Relaxed point defects in Ba2DyCu4O8 (Cmmm)

Each is one defect in a periodic cell, named by the atoms that it adds and removes. Nearby atoms may have rearranged, and its site needn't be the most stable one. Unless it was free, the lattice is the bulk crystal's, which may come from another functional.

One interstitial O atom (Ba4Cu8Dy2O17, net moment 0.6 μB), relaxed in r2SCAN with the lattice free:
31
Lattice="0 0 -7.754 -3.8658 -0.0009 11.6311 -5.7959 13.5359 23.2622" pbc="T T T"
O -1.93 1.534 -0.093
O -2.157 -0.001 1.933
Cu -1.912 1.814 1.933
O -1.905 3.848 1.933
Dy -3.773 0.001 3.793
O -1.93 1.534 3.959
O -3.793 1.453 5.81
Cu -1.956 1.734 5.81
O -1.979 4.002 5.81
Dy -3.773 0.001 7.827
Ba -3.874 3.68 7.761
O -3.973 1.591 9.687
O -3.878 5.862 9.687
Cu -3.864 7.728 9.687
Ba -3.874 3.68 11.613
Cu -5.786 5.715 13.564
O -3.863 5.954 13.564
O -5.833 7.584 13.564
Cu -3.873 7.843 13.564
Ba -5.803 9.861 15.504
Cu -5.819 5.794 17.441
O -5.768 7.652 17.441
O -5.727 12.071 17.441
Ba -5.803 9.861 19.379
O -7.717 9.524 21.318
Cu -7.754 11.806 21.318
O -5.912 11.967 21.318
O -7.73 12.007 23.166
O -7.739 9.716 25.195
Cu -7.721 11.724 25.195
O -7.73 12.007 27.224
